Relaxed structures: P63/mcm Ta5N6(10-10) on Immm Rb2PtS2(001)

2 cells of Ta5N6(10-10) on 4 of Rb2PtS2(001), with [0001] along [210]; the film is strained by −0.6% and −1.2% in the plane and +0.8% along its normal. The learned potential PET-MAD placed the film on the substrate, for up to three pairs of terminations. DFT then relaxed up to 6 Å on each side of the interface, with the rest of the substrate held and the rest of the film rigid, and the same atoms of each slab alone.

The strained slab of P63/mcm Ta5N6(10-10) alone (72 N and 60 Ta atoms), relaxed in r2SCAN+rVV10:
132
Lattice="7.283 7.2623 0 -7.283 7.2623 0 0 0 25.6" pbc="T T F"
N -2.978 3.71 6.783
N 0.049 4.123 6.79
N 1.973 6.038 6.779
N -6.618 7.34 6.785
N -3.592 7.754 6.788
N 2.384 9.054 6.788
N -1.669 9.669 6.78
N -1.258 12.686 6.786
Ta 0.358 2.1 6.907
Ta -3.282 5.732 6.909
Ta 3.997 5.731 6.902
Ta -0.08 6.176 6.935
Ta 4.439 8.921 6.936
Ta 0.356 9.364 6.9
Ta -3.723 9.805 6.935
Ta 0.794 12.549 6.936
N -1.12 1.825 8.344
N 1.833 2.374 8.343
Ta -1.466 3.913 8.255
N 3.724 4.261 8.346
Ta 1.616 4.478 8.35
N -4.762 5.456 8.343
N -1.808 6.005 8.344
Ta 6.381 6.985 8.349
N 4.272 7.202 8.344
Ta -5.106 7.546 8.254
Ta 2.174 7.544 8.256
N 0.082 7.893 8.346
Ta -2.025 8.109 8.35
Ta 2.74 10.616 8.349
N 0.63 10.832 8.345
Ta -1.466 11.176 8.257
N -2.932 3.63 9.84
N 0.003 4.2 9.839
N 1.888 6.081 9.839
N -6.573 7.261 9.84
N -3.638 7.831 9.839
N 2.466 9.011 9.837
N -1.754 9.713 9.839
N -1.175 12.642 9.838
Ta -0.282 6.368 9.868
Ta 4.635 8.724 9.868
Ta -3.924 9.999 9.868
Ta 0.994 12.355 9.868
Ta -1.463 3.916 11.294
Ta 1.582 4.508 11.306
Ta 6.412 6.953 11.305
Ta -5.105 7.546 11.294
Ta 2.177 7.547 11.296
Ta -2.059 8.139 11.306
Ta 2.771 10.584 11.305
Ta -1.465 11.178 11.296
N -1.138 1.841 11.379
N 1.849 2.357 11.377
N 3.739 4.244 11.377
N -4.779 5.472 11.379
N -1.793 5.989 11.377
N 4.255 7.217 11.376
N 0.098 7.875 11.377
N 0.613 10.848 11.376
Ta 0.357 2.097 12.849
N -2.96 3.648 12.815
N 0.031 4.181 12.818
Ta -3.285 5.728 12.849
Ta 3.999 5.73 12.848
N 1.91 6.058 12.818
N -6.602 7.279 12.815
N -3.61 7.812 12.818
N 2.442 9.037 12.819
Ta 0.357 9.361 12.848
N -1.731 9.689 12.818
N -1.199 12.668 12.819
Ta -0.237 6.324 12.889
Ta 4.589 8.767 12.891
Ta -3.878 9.955 12.889
Ta 0.948 12.398 12.891
N -1.121 1.825 14.349
N 1.83 2.374 14.35
Ta 1.551 4.539 14.346
N -4.762 5.456 14.349
N -1.811 6.005 14.35
Ta 6.44 6.923 14.345
Ta -2.09 8.17 14.346
Ta 2.799 10.554 14.345
N 3.718 4.264 14.351
N 4.274 7.198 14.351
N 0.077 7.895 14.351
N 0.633 10.829 14.351
Ta -0.212 6.297 15.787
Ta 4.562 8.794 15.785
Ta -3.854 9.928 15.787
Ta 0.921 12.426 15.785
Ta 0.359 2.098 15.856
N -2.991 3.666 15.87
N 0.059 4.16 15.872
Ta -3.282 5.729 15.856
Ta 3.997 5.732 15.866
N 1.926 6.029 15.873
N -6.632 7.297 15.87
N -3.582 7.791 15.872
N 2.425 9.065 15.872
Ta 0.356 9.363 15.866
N -1.715 9.661 15.873
N -1.217 12.696 15.872
N -1.154 1.832 17.378
N 1.864 2.361 17.379
N 3.729 4.23 17.387
Ta 1.593 4.497 17.398
N -4.796 5.463 17.378
N -1.777 5.992 17.379
Ta 6.4 6.963 17.394
N 4.261 7.234 17.385
N 0.088 7.861 17.387
Ta -2.048 8.128 17.398
Ta 2.759 10.595 17.394
N 0.619 10.865 17.385
Ta -1.464 3.913 17.525
Ta -5.106 7.544 17.525
Ta 2.171 7.541 17.524
Ta -1.47 11.173 17.524
Ta -0.151 6.235 18.735
Ta 4.492 8.862 18.734
Ta -3.792 9.866 18.735
Ta 0.851 12.493 18.734
N -2.907 3.55 18.771
N -0.027 4.28 18.774
N 1.804 6.112 18.783
N -6.548 7.181 18.771
N -3.669 7.912 18.774
N 2.544 8.982 18.775
N -1.837 9.743 18.783
N -1.097 12.614 18.775

The interface (72 N, 20 Pt, 40 Rb, 40 S and 60 Ta atoms), relaxed in r2SCAN+rVV10:
232
Lattice="7.283 7.2623 0 -7.283 7.2623 0 0 0 51.2" pbc="T T F"
Rb -1.821 3.635 6.557
Rb 1.82 3.635 6.557
Rb -1.821 10.897 6.557
Rb 1.82 10.897 6.557
S -0.005 1.522 8.218
S -3.649 5.741 8.218
S -0.008 5.741 8.218
S 3.634 5.741 8.218
Pt -5.469 7.263 8.219
Pt -1.827 7.263 8.219
Pt 1.814 7.263 8.219
Pt 5.456 7.263 8.219
S -3.646 8.785 8.218
S -0.005 8.785 8.218
S 3.637 8.785 8.218
S -0.008 13.003 8.218
Rb -1.827 3.631 10.175
Rb 1.814 3.631 10.175
Rb -1.827 10.893 10.175
Rb 1.814 10.893 10.175
Rb -7.282 7.261 11.253
Rb -3.64 7.261 11.253
Rb 0.001 7.261 11.253
Rb 3.643 7.261 11.253
S -1.821 2.104 13.153
S 1.821 2.104 13.153
Pt -3.641 3.631 13.153
Pt 0 3.631 13.153
Pt 3.641 3.631 13.153
S -1.821 5.158 13.153
S 1.821 5.158 13.153
S -1.821 9.367 13.153
S 1.821 9.367 13.153
Pt 0 10.893 13.153
S -1.821 12.42 13.153
S 1.821 12.42 13.153
Rb 0 0 15.031
Rb -3.641 7.262 15.031
Rb 0 7.262 15.031
Rb 3.641 7.262 15.031
Rb -1.821 3.631 16.171
Rb 1.821 3.631 16.171
Rb -1.821 10.893 16.171
Rb 1.821 10.893 16.171
S 0 1.527 18.049
S -3.641 5.736 18.049
S 0 5.736 18.049
S 3.641 5.736 18.049
Pt -5.462 7.262 18.049
Pt -1.821 7.262 18.049
Pt 1.821 7.262 18.049
Pt 5.462 7.262 18.049
S -3.641 8.789 18.049
S 0 8.789 18.049
S 3.641 8.789 18.049
S 0 12.998 18.049
Rb -1.821 3.631 19.926
Rb 1.821 3.631 19.926
Rb -1.821 10.893 19.926
Rb 1.821 10.893 19.926
Rb 0 0 21.067
Rb -3.641 7.262 21.067
Rb 0 7.262 21.067
Rb 3.641 7.262 21.067
S -1.821 2.104 22.945
S 1.821 2.104 22.945
Pt -3.641 3.631 22.945
Pt 0 3.631 22.945
Pt 3.641 3.631 22.945
S -1.821 5.158 22.945
S 1.821 5.158 22.945
S -1.821 9.367 22.945
S 1.821 9.367 22.945
Pt 0 10.893 22.945
S -1.821 12.42 22.945
S 1.821 12.42 22.945
Rb -0.012 0.02 24.685
Rb 3.636 7.21 24.658
Rb -3.673 7.243 24.975
Rb 0.03 7.329 25.086
Rb 1.797 3.603 25.842
Rb -1.909 3.601 25.877
Rb -1.826 10.875 26.039
Rb 1.758 10.932 25.979
S 3.444 8.677 27.442
Pt 5.381 7.278 27.544
S 0.01 13.112 27.522
S -0.055 1.534 27.591
S 3.555 5.742 27.613
S -3.697 5.77 27.959
Pt -5.501 7.333 27.96
Pt 1.735 7.213 28.068
S -0.065 8.78 28.249
Pt -1.862 7.237 28.466
S -3.625 8.717 28.669
S -0.068 5.815 28.864
Rb 1.785 3.594 29.149
Rb -2.145 3.263 29.154
Rb -1.803 11.605 29.65
Rb 1.743 11.022 29.755
N -0.114 3.097 31.326
Ta -3.874 8.552 31.308
Ta -0.27 5.088 31.366
N -3.735 6.603 31.395
N 4.026 9.476 31.42
N 0.354 12.996 31.393
Ta -1.706 2.527 32.481
Ta -5.409 6.15 32.451
Ta 1.474 3.24 32.711
N 4.122 6.027 32.693
N -0.007 6.624 32.748
N -5.463 8.301 32.736
N 0.492 9.66 32.701
N -3.646 10.216 32.676
Ta -1.062 13.048 32.749
N -1.821 4.684 32.776
Ta 2.1 6.155 32.783
Ta -2.181 6.862 32.756
Ta 2.607 9.409 32.758
Ta -1.538 9.774 32.801
N 6.069 7.884 32.919
N 2.426 11.513 32.91
Ta 3.979 4.414 34.112
Ta 0.351 8.071 34.142
Ta 0.348 0.88 34.207
N -0.021 2.909 34.208
Ta -3.313 4.518 34.218
N 1.857 4.773 34.236
N -3.667 6.535 34.248
N 2.421 7.75 34.2
N 4.212 9.654 34.209
N -1.227 11.385 34.19
N 0.566 13.286 34.195
Ta -0.302 5.045 34.319
Ta 4.495 7.515 34.34
N -1.792 8.399 34.256
Ta -3.948 8.669 34.304
Ta 0.853 11.148 34.337
N 4.224 5.892 35.748
Ta 1.482 3.288 35.765
N -1.877 4.749 35.779
N 0 6.653 35.761
Ta -2.158 6.919 35.779
N 6.13 7.805 35.76
N -5.52 8.381 35.777
Ta 2.745 9.276 35.771
N 0.581 9.531 35.759
N -3.648 10.286 35.752
N 2.482 11.436 35.762
Ta -0.9 12.909 35.765
Ta -0.299 5.058 37.215
Ta 4.528 7.502 37.214
Ta -3.941 8.689 37.215
Ta 0.886 11.133 37.214
Ta 0.297 0.83 37.256
N -0.03 2.914 37.289
Ta -3.344 4.461 37.256
Ta 3.938 4.464 37.258
N 1.851 4.788 37.288
N -3.672 6.545 37.289
N 2.382 7.769 37.285
Ta 0.297 8.096 37.258
N -1.791 8.419 37.288
N 4.261 9.646 37.286
N -1.259 11.4 37.285
N 0.62 13.277 37.286
N -1.851 4.73 38.735
N 4.202 5.956 38.736
N 0.028 6.608 38.735
N 6.082 7.828 38.732
N -5.492 8.362 38.735
N 0.56 9.587 38.736
N -3.613 10.239 38.735
N 2.441 11.459 38.732
Ta -1.525 2.647 38.766
Ta 1.522 3.242 38.806
Ta -5.167 6.278 38.766
Ta 2.117 6.28 38.765
Ta -2.119 6.873 38.806
Ta 2.707 9.316 38.807
Ta -1.525 9.911 38.765
Ta -0.934 12.948 38.807
Ta 4.57 7.468 40.241
N 2.388 7.764 40.233
N 4.282 9.628 40.249
Ta 0.929 11.099 40.241
N -1.254 11.396 40.233
N 0.641 13.259 40.249
N -0.079 2.937 40.266
N 1.822 4.824 40.271
Ta -0.334 5.09 40.275
N -3.721 6.568 40.266
N -1.819 8.455 40.271
Ta -3.976 8.721 40.275
Ta 1.533 3.199 41.714
Ta -2.109 6.83 41.714
Ta 2.674 9.305 41.682
Ta -0.968 12.936 41.682
Ta -1.575 2.672 41.836
N 4.206 5.962 41.77
Ta -5.217 6.303 41.836
Ta 2.201 6.321 41.771
N 6.094 7.825 41.755
N 0.565 9.593 41.77
Ta -1.44 9.952 41.771
N 2.453 11.456 41.755
N -1.821 4.732 41.906
N 0.062 6.545 41.893
N -5.462 8.363 41.906
N -3.579 10.176 41.893
Ta 0.163 0.827 43.174
Ta -3.479 4.458 43.174
N 1.911 4.787 43.154
Ta 4.509 7.467 43.25
N -1.73 8.418 43.154
Ta 0.867 11.098 43.25
N -0.026 2.844 43.292
Ta -0.118 4.941 43.312
N -3.668 6.475 43.292
N 2.336 7.766 43.31
Ta -3.759 8.572 43.312
N 4.292 9.609 43.327
N -1.306 11.397 43.31
N 0.651 13.24 43.327
Ta 3.79 4.245 43.626
Ta 0.148 7.876 43.626
Ta 2.654 9.362 44.568
Ta -0.988 12.993 44.568
N 4.375 5.916 44.675
N -0.2 6.347 44.663
N 0.734 9.547 44.675
N -3.842 9.978 44.663

The strained slab of P63/mcm Ta5N6(10-10) alone (72 N and 60 Ta atoms), relaxed in r2SCAN+rVV10:
132
Lattice="7.283 7.2623 0 -7.283 7.2623 0 0 0 26.88" pbc="T T F"
N -0.131 3.016 6.761
N -3.773 6.647 6.761
N 3.951 9.371 6.79
N 0.31 13.002 6.79
Ta -0.282 4.953 6.885
Ta -3.924 8.584 6.885
Ta -1.798 2.462 7.811
Ta -5.439 6.093 7.811
N 4.082 6.005 8.128
Ta 2.55 9.426 8.124
N 0.44 9.636 8.128
Ta -1.091 13.057 8.124
Ta 1.425 3.206 8.171
N -1.871 4.633 8.184
Ta 2.077 6.132 8.243
N -0.04 6.59 8.19
Ta -2.217 6.837 8.171
N -5.512 8.264 8.184
Ta -1.564 9.763 8.243
N -3.681 10.221 8.19
N 6.019 7.858 8.345
N 2.377 11.489 8.345
Ta 0.303 0.861 9.641
Ta 3.957 4.427 9.585
Ta -3.338 4.492 9.641
N 2.379 7.742 9.6
Ta 0.316 8.058 9.585
N 4.157 9.633 9.587
N -1.263 11.373 9.6
N 0.515 13.265 9.587
N -0.064 2.874 9.666
N 1.805 4.738 9.673
Ta -0.352 5.006 9.748
N -3.705 6.505 9.666
N -1.837 8.37 9.673
Ta -3.993 8.637 9.748
Ta 4.448 7.498 9.761
Ta 0.806 11.13 9.761
Ta 1.443 3.257 11.204
N -1.917 4.712 11.213
N 4.181 5.884 11.186
N -0.044 6.622 11.189
Ta -2.198 6.888 11.204
N 6.088 7.779 11.186
N -5.559 8.344 11.213
Ta 2.702 9.254 11.188
N 0.539 9.515 11.186
N -3.685 10.254 11.189
N 2.446 11.41 11.186
Ta -0.939 12.886 11.187
Ta -0.339 5.033 12.643
Ta 4.488 7.476 12.642
Ta -3.981 8.664 12.643
Ta 0.846 11.108 12.642
Ta 0.257 0.805 12.685
N -0.071 2.888 12.717
Ta -3.385 4.436 12.685
Ta 3.898 4.439 12.686
N 1.81 4.763 12.717
N -3.712 6.519 12.717
N 2.342 7.743 12.714
Ta 0.257 8.07 12.686
N -1.831 8.394 12.717
N 4.221 9.62 12.715
N -1.299 11.375 12.714
N 0.58 13.251 12.715
Ta -1.565 2.621 14.195
Ta 1.482 3.216 14.235
N -1.891 4.705 14.164
N 4.161 5.93 14.165
Ta -5.207 6.252 14.195
Ta 2.077 6.254 14.194
N -0.012 6.582 14.164
Ta -2.159 6.847 14.235
N 6.042 7.803 14.16
N -5.533 8.336 14.164
Ta 2.667 9.291 14.236
N 0.52 9.561 14.165
Ta -1.565 9.885 14.194
N -3.654 10.213 14.164
N 2.401 11.434 14.16
Ta -0.974 12.922 14.236
N -0.12 2.912 15.694
N 1.782 4.799 15.7
Ta -0.374 5.064 15.703
N -3.761 6.543 15.694
Ta 4.53 7.443 15.67
N 2.347 7.739 15.661
N -1.859 8.43 15.7
Ta -4.016 8.696 15.703
N 4.242 9.602 15.678
Ta 0.888 11.074 15.67
N -1.294 11.37 15.661
N 0.601 13.234 15.678
Ta 1.492 3.173 17.143
Ta -2.149 6.804 17.143
Ta 2.634 9.28 17.111
Ta -1.008 12.911 17.111
N 4.166 5.936 17.199
Ta 2.161 6.296 17.2
N 6.054 7.8 17.184
N 0.525 9.567 17.199
Ta -1.481 9.927 17.2
N 2.412 11.431 17.184
Ta -1.616 2.646 17.264
N -1.861 4.706 17.334
Ta -5.257 6.277 17.264
N 0.022 6.52 17.322
N -5.503 8.338 17.334
N -3.619 10.151 17.322
Ta 0.123 0.802 18.603
Ta -3.519 4.433 18.603
N 1.871 4.761 18.582
N -1.77 8.392 18.582
N -0.066 2.818 18.721
Ta -0.158 4.915 18.741
N -3.708 6.449 18.721
Ta 4.469 7.442 18.678
N 2.295 7.74 18.739
Ta -3.8 8.546 18.741
Ta 0.827 11.073 18.678
N -1.346 11.371 18.739
N 4.252 9.584 18.756
N 0.611 13.215 18.756
Ta 3.749 4.219 19.055
Ta 0.108 7.85 19.055
Ta 2.613 9.336 19.996
Ta -1.028 12.968 19.996
N 4.335 5.89 20.104
N -0.24 6.321 20.091
N 0.694 9.521 20.104
N -3.882 9.953 20.091

The strained slab of P63/mcm Ta5N6(10-10) alone (72 N and 60 Ta atoms), relaxed in r2SCAN+rVV10:
132
Lattice="7.283 7.2623 0 -7.283 7.2623 0 0 0 25.6" pbc="T T F"
N 1.392 2.225 6.836
N 2.108 5.115 6.836
N -2.25 5.856 6.836
N 3.943 6.948 6.839
N 6.839 7.654 6.838
N -1.533 8.746 6.836
N 0.302 10.579 6.839
N 3.198 11.286 6.838
Ta -0.577 2.361 6.888
Ta 4.076 4.979 6.888
Ta -4.218 5.992 6.888
Ta 0.435 8.61 6.888
Ta 1.75 3.67 8.102
Ta -1.892 7.301 8.102
Ta 5.392 7.301 8.101
Ta 1.75 10.932 8.101
Ta -2.464 4.24 8.196
Ta 2.322 6.731 8.195
Ta -6.105 7.871 8.196
Ta -1.32 10.362 8.195
N -0.321 4.002 8.272
N 0.179 6.969 8.272
N -3.963 7.633 8.272
N 2.082 8.867 8.274
N 5.059 9.367 8.274
N -3.462 10.6 8.272
N -1.56 12.498 8.274
N 1.418 12.998 8.274
N 1.491 2.151 9.727
N 2.008 5.19 9.726
Ta -0.071 5.485 9.691
N -2.151 5.782 9.727
N 3.865 7.043 9.727
N 6.917 7.56 9.727
N -1.633 8.821 9.726
Ta -3.713 9.116 9.691
Ta 3.57 9.117 9.693
N 0.224 10.674 9.727
N 3.275 11.191 9.727
Ta -0.072 12.748 9.693
Ta -0.65 2.431 9.804
Ta 4.149 4.909 9.803
Ta -4.291 6.062 9.804
Ta 0.507 8.54 9.803
N -0.359 4.035 11.256
Ta -2.525 4.303 11.253
Ta 2.382 6.668 11.252
N 0.217 6.936 11.255
N -4.001 7.666 11.256
Ta -6.166 7.934 11.253
N 2.116 8.831 11.258
N 5.026 9.402 11.257
Ta -1.259 10.3 11.252
N -3.424 10.568 11.255
N -1.526 12.462 11.258
N 1.385 13.033 11.257
Ta -0.665 2.449 12.71
Ta 4.163 4.892 12.709
Ta -4.306 6.08 12.71
Ta 0.521 8.524 12.709
N 1.485 2.179 12.784
N 2.017 5.16 12.781
Ta -0.069 5.486 12.753
N -2.156 5.81 12.784
N 3.896 7.036 12.782
N 6.887 7.566 12.784
N -1.624 8.791 12.781
Ta -3.71 9.117 12.753
Ta 3.573 9.114 12.752
N 0.255 10.667 12.782
N 3.246 11.198 12.784
Ta -0.068 12.745 12.752
N -0.337 3.998 14.232
N 0.196 6.974 14.23
N -3.978 7.629 14.232
N 2.076 8.852 14.227
N 5.066 9.383 14.234
N -3.446 10.605 14.23
N -1.566 12.483 14.227
N 1.425 13.014 14.234
Ta 1.75 3.673 14.27
Ta -2.483 4.259 14.299
Ta 2.341 6.711 14.3
Ta -1.891 7.304 14.27
Ta 5.392 7.303 14.273
Ta -6.125 7.891 14.299
Ta -1.3 10.343 14.3
Ta 1.75 10.934 14.273
N 1.45 2.199 15.744
Ta -0.705 2.488 15.738
Ta 4.203 4.854 15.736
N 2.051 5.141 15.746
N -2.191 5.83 15.744
Ta -4.346 6.119 15.738
N 3.914 7.006 15.743
N 6.867 7.6 15.744
Ta 0.562 8.485 15.736
N -1.59 8.772 15.746
N 0.272 10.637 15.743
N 3.226 11.231 15.744
Ta 1.75 3.665 17.29
N -0.332 4.008 17.288
Ta -2.449 4.231 17.256
Ta 2.307 6.746 17.258
N 0.192 6.964 17.29
Ta -1.891 7.296 17.29
Ta 5.393 7.294 17.287
N -3.974 7.639 17.288
Ta -6.09 7.862 17.256
N 2.086 8.852 17.289
N 5.055 9.379 17.288
Ta -1.334 10.377 17.258
N -3.45 10.595 17.29
Ta 1.752 10.925 17.287
N -1.556 12.483 17.289
N 1.414 13.01 17.288
Ta -0.071 5.484 18.644
Ta -3.712 9.115 18.644
Ta 3.577 9.121 18.637
Ta -0.064 12.752 18.637
Ta -0.499 2.285 18.673
Ta 4 5.06 18.67
Ta -4.141 5.917 18.673
Ta 0.358 8.691 18.67
N 1.551 2.165 18.781
N 1.953 5.175 18.773
N -2.09 5.796 18.781
N 3.881 7.101 18.775
N 6.902 7.506 18.774
N -1.688 8.806 18.773
N 0.24 10.732 18.775
N 3.26 11.137 18.774
